Relaxed surfaces of ZrB2 (P6/mmm)

Miller indices refer to the conventional cell with roughly a = 3.2 Å, c = 3.5 Å. A slab's termination, or an adsorbate's site, needn't be the most stable one. Unless it was free, the lattice is the bulk crystal's, which may come from another functional.

A (21-31) slab (22 B and 11 Zr atoms), relaxed in r2SCAN:
33
Lattice="4.7583 0 0 -0.5132 6.515 0 0 0 25.2844" pbc="T T F"
Zr 2.7 2.182 7.717
B 1.936 6.016 7.762
B 2.832 4.665 7.899
B 0.334 1.813 8.534
Zr 0.508 4.278 8.615
B 1.352 0.35 8.755
B 2.915 3.884 9.496
Zr 3.246 6.452 9.648
B 3.992 2.445 9.812
B 0.825 6.039 10.475
Zr 1.614 2.052 10.655
B 1.852 4.578 10.806
B 3.986 1.682 11.491
Zr 4.239 4.21 11.648
B 0.275 0.22 11.805
B 1.861 3.821 12.476
Zr 2.137 6.349 12.642
B 2.925 2.361 12.808
B -0.247 5.963 13.48
Zr 0.547 1.973 13.637
B 0.801 4.5 13.794
B 2.934 1.605 14.478
Zr 3.173 4.131 14.63
B 3.961 0.144 14.809
B 0.794 3.738 15.473
Zr 1.027 6.246 15.637
B 1.872 2.298 15.788
B 3.434 5.832 16.53
Zr 4.278 1.905 16.669
B -0.306 4.37 16.75
B 1.954 1.518 17.385
B 2.85 0.167 17.523
Zr 2.087 4.001 17.567

A (21-33) slab (28 B and 14 Zr atoms), relaxed in r2SCAN:
42
Lattice="4.7583 0 0 -1.0543 8.314 0 0 0 25.3988" pbc="T T F"
Zr 2.73 5.795 7.681
B 0.389 6.644 7.687
B 0.368 4.989 7.921
Zr 2.667 0.344 8.409
B 0.331 1.227 8.416
B -0.743 7.778 8.483
B 4.005 4.134 8.988
B 4.004 2.307 9.24
Zr 1.603 3.216 9.152
B 2.931 7.007 9.839
Zr 0.554 6.121 10.05
B 2.938 5.205 10.088
B 2.931 1.578 10.59
Zr 0.546 0.669 10.773
B 1.868 8.09 10.857
B 1.868 4.451 11.377
Zr 4.243 3.555 11.522
B 1.864 2.653 11.628
B 0.816 7.344 12.194
Zr 3.186 6.433 12.327
B 0.813 5.526 12.451
B 0.811 1.921 12.948
Zr 3.196 1.014 13.072
B 0.808 0.103 13.205
B -0.241 4.794 13.771
Zr 2.138 3.892 13.877
B -0.244 2.996 14.021
B 3.46 7.671 14.542
Zr 1.077 6.778 14.625
B 3.451 5.868 14.809
Zr 1.069 1.325 15.349
B 3.443 2.241 15.31
B 3.451 0.44 15.559
Zr 0.02 4.231 16.247
B 2.378 5.14 16.158
B 2.376 3.312 16.411
B 1.312 7.983 16.916
B 1.293 6.22 16.983
Zr 3.715 7.103 16.99
B 1.256 2.458 17.478
B 1.235 0.803 17.711
Zr 3.652 1.652 17.718

A (11-22) slab (40 B and 20 Zr atoms), relaxed in r2SCAN:
60
Lattice="4.7583 0 0 0 10.9727 0 0 0 26.8186" pbc="T T F"
Zr 0.087 0 7.565
B 2.517 0.839 7.683
B 2.517 10.134 7.683
B 1.377 1.856 8.634
B 1.377 9.117 8.634
Zr 3.732 2.74 8.678
Zr 3.732 8.233 8.678
B 1.391 3.606 8.824
B 1.391 7.366 8.824
B 0.307 4.566 9.792
Zr 2.651 5.486 9.823
B 0.307 6.407 9.792
Zr 2.668 0 9.946
B 0.282 0.909 9.859
B 0.282 10.064 9.859
B 3.978 1.846 11.027
B 3.986 3.666 11.015
B 3.986 7.307 11.015
B 3.978 9.127 11.027
Zr 1.602 2.73 11.08
Zr 1.602 8.243 11.08
Zr 0.53 0 12.238
B 2.924 0.919 12.241
B 2.92 4.58 12.197
Zr 0.541 5.486 12.221
B 2.92 6.393 12.197
B 2.924 10.054 12.241
B 1.866 1.842 13.409
Zr 4.245 2.745 13.409
B 1.866 3.669 13.409
B 1.866 7.303 13.409
Zr 4.245 8.228 13.409
B 1.866 9.13 13.409
Zr 3.202 0 14.581
B 0.808 0.919 14.577
B 0.812 4.58 14.622
Zr 3.191 5.486 14.598
B 0.812 6.393 14.622
B 0.808 10.054 14.577
Zr 2.13 2.73 15.738
Zr 2.13 8.243 15.738
B 4.512 1.846 15.792
B 4.505 3.666 15.803
B 4.505 7.307 15.803
B 4.512 9.127 15.792
Zr 1.064 0 16.873
B 3.45 0.909 16.959
B 3.425 4.566 17.026
Zr 1.081 5.486 16.996
B 3.425 6.407 17.026
B 3.45 10.064 16.959
B 2.341 3.606 17.994
B 2.341 7.366 17.994
Zr 0 2.74 18.141
Zr 0 8.233 18.141
B 2.355 1.856 18.184
B 2.355 9.117 18.184
B 1.215 0.839 19.136
B 1.215 10.134 19.136
Zr 3.645 0 19.254

A (21-32) slab (48 B and 24 Zr atoms), relaxed in r2SCAN:
72
Lattice="7.2623 0 0 0.7091 9.4902 0 0 0 25.744" pbc="T T F"
Zr 7.252 0.042 7.597
B 5.405 3.41 8.044
B 5.829 8.395 7.961
B 6.631 2.362 8.156
B 7.112 7.346 8.245
Zr 4.47 1.232 8.393
Zr 4.929 6.065 8.426
B 2.221 0.104 8.731
B 2.698 4.925 8.819
B 3.959 3.729 8.88
B 4.339 8.446 8.935
Zr 1.719 2.56 9.236
Zr 2.106 7.279 9.267
B 7.135 6.152 9.547
B 6.739 1.347 9.603
B 1.279 4.98 9.839
B 0.87 0.213 9.89
Zr 6.282 3.823 10.171
Zr 6.591 8.558 10.279
B 3.978 2.619 10.456
B 4.351 7.371 10.479
B 5.347 1.465 10.774
B 5.733 6.225 10.774
Zr 3.106 0.298 11.078
Zr 3.503 5.06 11.111
B 1.24 3.906 11.351
B 1.577 8.63 11.38
B 2.594 2.734 11.636
B 2.958 7.47 11.665
Zr 0.352 1.579 11.978
Zr 0.716 6.316 11.971
B 5.364 0.418 12.29
B 5.734 5.161 12.279
B 7.111 4.003 12.552
B 7.466 8.742 12.599
Zr 4.856 2.84 12.853
Zr 5.206 7.579 12.891
B 2.596 1.677 13.145
B 2.951 6.416 13.192
B 3.989 0.511 13.454
B 4.328 5.258 13.465
Zr 2.084 4.103 13.773
Zr 2.448 8.841 13.766
B 7.104 2.949 14.079
B 7.469 7.685 14.108
B 1.222 1.789 14.364
B 1.56 6.513 14.393
Zr 6.559 5.36 14.633
Zr 6.247 0.631 14.666
B 4.329 4.194 14.97
B 4.715 8.954 14.97
B 5.711 3.048 15.265
B 6.084 7.8 15.288
Zr 3.471 1.861 15.465
Zr 3.78 6.597 15.573
B 1.221 0.716 15.854
B 1.52 5.439 15.905
B 3.323 9.073 16.141
B 2.927 4.267 16.197
Zr 0.694 3.14 16.477
Zr 1.08 7.859 16.508
B 5.723 1.973 16.809
B 7.364 5.494 16.925
B 6.104 6.69 16.864
B 7.132 0.825 17.013
Zr 5.133 4.354 17.318
Zr 5.592 9.187 17.351
B 2.95 3.073 17.499
B 3.431 8.058 17.588
B 4.657 7.009 17.7
B 4.233 2.024 17.783
Zr 2.101 0.887 18.147

A (21-32) slab (24 B and 12 Zr atoms), relaxed in r2SCAN with the first 14 atoms held:
36
Lattice="4.7583 0 0 -0.5411 7.2422 0 0 0 25.4455" pbc="T T F"
Zr 3.163 0.236 10.783
B 3.947 5.322 11.081
B 0.243 6.786 11.38
Zr 1.567 4.629 11.678
B 2.892 2.472 11.977
B 3.947 3.936 12.275
Zr 0.513 1.779 12.574
B 1.297 6.865 12.872
B 2.892 1.087 13.17
Zr 3.676 6.172 13.469
B 0.243 4.015 13.767
B 1.297 5.479 14.066
Zr 2.622 3.322 14.364
B 3.947 1.165 14.663
B -0.14 2.248 7.737
B 0.775 3.485 7.991
Zr 2.135 1.523 8.095
B 2.819 6.663 8.513
B 4.466 0.781 8.604
Zr 0.491 5.924 8.955
B 1.85 3.799 9.253
B 2.862 5.274 9.565
Zr 4.183 3.103 9.911
B 0.798 0.912 10.175
B 1.84 2.379 10.468
B 0.246 2.622 14.974
Zr 1.588 0.455 15.213
B 2.362 5.546 15.562
B 3.425 7.013 15.856
Zr -0.011 4.857 16.177
B 1.345 2.693 16.517
B 2.362 4.17 16.721
Zr 3.712 1.968 17.049
B -0.211 7.108 17.301
B 1.391 1.219 17.513
Zr 2.157 6.391 17.846

A (10-13) slab (20 B and 10 Zr atoms), relaxed in r2SCAN:
30
Lattice="3.1676 0 0 1.5838 8.9629 0 0 0 25.1431" pbc="T T F"
B 3.168 8.738 7.732
Zr 1.583 4.041 7.778
B 1.584 7.993 7.941
B 1.584 6.325 8.582
Zr 3.169 1.378 8.709
B 3.168 5.496 8.93
B 3.168 3.798 9.65
Zr 3.168 7.833 9.923
B 1.584 2.945 9.971
B 1.584 1.27 10.737
Zr 1.584 5.326 10.934
B 3.168 0.438 11.104
B 1.584 7.722 11.866
Zr 3.168 2.81 12.015
B 3.168 6.877 12.215
B 3.167 5.194 12.928
Zr 1.583 0.298 13.128
B 1.584 4.349 13.277
B 1.584 2.67 14.039
Zr 1.584 6.745 14.209
B 3.167 1.838 14.406
B 3.167 0.163 15.172
Zr 3.167 4.238 15.22
B 3.167 8.273 15.493
B 3.167 6.575 16.213
Zr 1.583 1.73 16.434
B 1.583 5.746 16.561
B 1.583 4.078 17.202
B 3.167 3.333 17.411
Zr 1.584 8.03 17.365

A (22-41) slab (56 B and 28 Zr atoms), relaxed in r2SCAN:
84
Lattice="5.4864 0 0 0 14.5521 0 0 0 25.8206" pbc="T T F"
B 1.966 1.715 7.712
B 3.52 1.715 7.712
Zr 0 3.606 7.87
Zr 2.743 10.809 7.95
B 1.863 5.243 8.341
B 3.624 5.243 8.341
B 0.873 12.378 8.355
B 4.613 12.378 8.355
Zr 0 6.942 8.586
Zr 2.743 14.142 8.573
B 0.888 1.43 8.965
B 4.599 1.43 8.965
B 1.869 8.773 9.103
B 3.617 8.773 9.103
Zr 2.743 3.203 9.42
Zr 0 10.374 9.434
B 0.901 4.887 9.798
B 4.585 4.887 9.798
B 1.837 12.115 9.839
B 3.65 12.115 9.839
Zr 2.743 6.639 10.145
Zr 0 13.848 10.14
B 1.836 1.038 10.557
B 3.651 1.038 10.557
B 0.915 8.324 10.563
B 4.572 8.324 10.563
Zr 0 2.785 10.942
Zr 2.743 10.06 11.019
B 1.822 4.525 11.363
B 3.664 4.525 11.363
B 0.914 11.777 11.383
B 4.573 11.777 11.383
Zr 0 6.26 11.725
Zr 2.743 13.517 11.755
B 0.912 0.699 12.118
B 4.574 0.699 12.118
B 1.826 7.979 12.139
B 3.66 7.979 12.139
Zr 2.743 2.436 12.522
Zr 0 9.698 12.543
B 0.915 4.167 12.889
B 4.572 4.167 12.889
B 1.828 11.437 12.931
B 3.658 11.437 12.931
Zr 2.743 5.907 13.278
Zr 0 13.168 13.299
B 1.831 0.354 13.702
B 3.655 0.354 13.702
B 0.917 7.626 13.681
B 4.569 7.626 13.681
Zr 0 2.087 14.066
Zr 2.743 9.345 14.096
B 1.83 3.828 14.437
B 3.657 3.828 14.437
B 0.921 11.08 14.457
B 4.566 11.08 14.457
Zr 0 5.544 14.802
Zr 2.743 12.819 14.879
B 0.907 0.014 15.264
B 4.579 0.014 15.264
B 1.828 7.28 15.258
B 3.658 7.28 15.258
Zr 2.743 1.757 15.681
Zr 0 8.966 15.676
B 0.906 3.49 15.982
B 4.58 3.49 15.982
B 1.842 10.717 16.023
B 3.644 10.717 16.023
Zr 2.743 5.231 16.387
Zr 0 12.402 16.401
B 0.874 6.831 16.718
B 4.612 6.831 16.718
B 1.856 14.175 16.855
B 3.631 14.175 16.855
Zr 0 1.462 17.247
Zr 2.743 8.663 17.235
B 1.87 3.227 17.465
B 3.616 3.227 17.465
B 0.881 10.362 17.479
B 4.606 10.362 17.479
Zr 0 4.795 17.87
Zr 2.743 11.999 17.951
B 0.777 13.889 18.109
B 4.709 13.889 18.109

A (31-41) slab (56 B and 28 Zr atoms), relaxed in r2SCAN:
84
Lattice="8.974 0 0 -2.2657 9.243 0 0 0 25.4151" pbc="T T F"
Zr 6.658 9.153 7.583
B 5.176 4.272 7.948
B 4.156 8.811 7.892
B 4.189 3.034 8.18
B 3.052 7.65 8.196
Zr 1.682 2.574 8.255
Zr 0.54 7.151 8.268
B 7.037 6.887 8.427
B 8.284 2.089 8.473
B 7.064 0.876 8.817
B 5.926 5.513 8.752
Zr 4.483 0.601 8.92
Zr 3.286 5.225 8.969
B 1.945 0.174 9.11
B 0.867 4.787 9.15
B -0.233 3.413 9.56
B -1.404 8.073 9.627
Zr 6.224 3.096 9.693
Zr 5.061 7.693 9.735
B 3.629 2.805 9.847
B 2.471 7.427 9.862
B 2.509 1.425 10.316
B 1.374 6.043 10.344
Zr -1.126 5.675 10.432
Zr 0.018 1.041 10.531
B 6.445 0.742 10.592
B 5.317 5.353 10.568
B 4.192 4.025 11.075
B 3.053 8.652 11.087
Zr 1.674 3.66 11.227
Zr 0.538 8.284 11.221
B 8.146 3.303 11.343
B 7.003 7.923 11.372
B 7.011 1.968 11.829
B 5.883 6.583 11.835
Zr 4.482 1.642 11.938
Zr 3.349 6.266 11.955
B 1.97 1.284 12.093
B 0.832 5.907 12.088
B -0.284 4.537 12.573
B -1.419 9.152 12.599
Zr 6.173 4.214 12.683
Zr 5.022 8.828 12.732
B 3.64 3.89 12.816
B 2.506 8.506 12.842
B 2.517 2.515 13.322
B 1.39 7.135 13.327
Zr 0.005 2.158 13.477
Zr -1.128 6.777 13.46
B 6.45 1.831 13.586
B 5.313 6.459 13.58
B 4.192 5.119 14.044
B 5.315 0.496 14.072
Zr 2.813 0.139 14.188
Zr 1.684 4.758 14.194
B -0.832 4.39 14.329
B -1.97 9.017 14.34
B 7.016 3.058 14.823
B 5.878 7.69 14.847
Zr 4.469 2.758 14.884
Zr 3.347 7.367 14.983
B 1.978 2.374 15.099
B 0.848 7 15.071
B 0.858 0.994 15.568
B -0.25 5.615 15.554
Zr 7.237 0.703 15.722
Zr 6.135 5.35 15.68
B 3.625 4.969 15.788
B 4.72 0.386 15.856
B 2.542 3.626 16.305
B 1.354 8.255 16.265
Zr -1.065 7.817 16.446
Zr 0.004 3.199 16.495
B 6.397 2.924 16.598
B 5.269 7.529 16.664
B 5.177 1.711 16.943
B 4.158 6.155 16.989
Zr 1.682 5.891 17.148
B 0.298 0.766 17.235
Zr 2.805 1.225 17.16
B -0.831 5.392 17.219
B 7.039 4.232 17.523
B 6.02 8.771 17.467
Zr 4.538 3.89 17.832

A (11-21) slab (40 B and 20 Zr atoms), relaxed in r2SCAN:
60
Lattice="5.4864 0 0 0 7.776 0 0 0 29.4642" pbc="T T F"
Zr 0 7.721 7.585
B 1.879 6.248 8.29
B 3.607 6.248 8.29
B 0.835 2.11 8.373
B 4.652 2.11 8.373
Zr 2.743 0.658 8.946
Zr 0 4.469 8.853
B 1.823 2.882 9.615
B 3.664 2.882 9.615
B 0.901 6.783 9.675
B 4.586 6.783 9.675
Zr 2.743 5.154 10.324
Zr 0 1.254 10.484
B 0.908 3.555 11.078
B 4.578 3.555 11.078
B 1.833 7.439 11.123
B 3.654 7.439 11.123
Zr 2.743 1.946 11.842
Zr 0 5.816 11.833
B 1.831 4.205 12.536
B 3.655 4.205 12.536
B 0.919 0.306 12.582
B 4.567 0.306 12.582
Zr 0 2.591 13.292
Zr 2.743 6.468 13.29
B 1.83 0.957 14.011
B 3.656 0.957 14.011
B 0.913 4.85 14
B 4.574 4.85 14
Zr 2.743 3.232 14.716
Zr 0 7.108 14.748
B 0.913 1.606 15.453
B 4.573 1.606 15.453
B 1.83 5.489 15.464
B 3.656 5.489 15.464
Zr 0 3.872 16.174
Zr 2.743 7.748 16.172
B 1.824 2.258 16.882
B 3.662 2.258 16.882
B 0.912 6.134 16.929
B 4.574 6.134 16.929
Zr 0 0.618 17.622
Zr 2.743 4.524 17.631
B 0.91 2.9 18.341
B 4.576 2.9 18.341
B 1.835 6.785 18.386
B 3.652 6.785 18.386
Zr 2.743 1.31 18.98
Zr 0 5.186 19.14
B 1.843 3.556 19.789
B 3.644 3.556 19.789
B 0.921 7.458 19.849
B 4.566 7.458 19.849
Zr 0 1.905 20.518
Zr 2.743 5.871 20.612
B 1.909 0.453 21.091
B 3.578 0.453 21.091
B 0.864 4.091 21.174
B 4.622 4.091 21.174
Zr 2.743 2.618 21.879
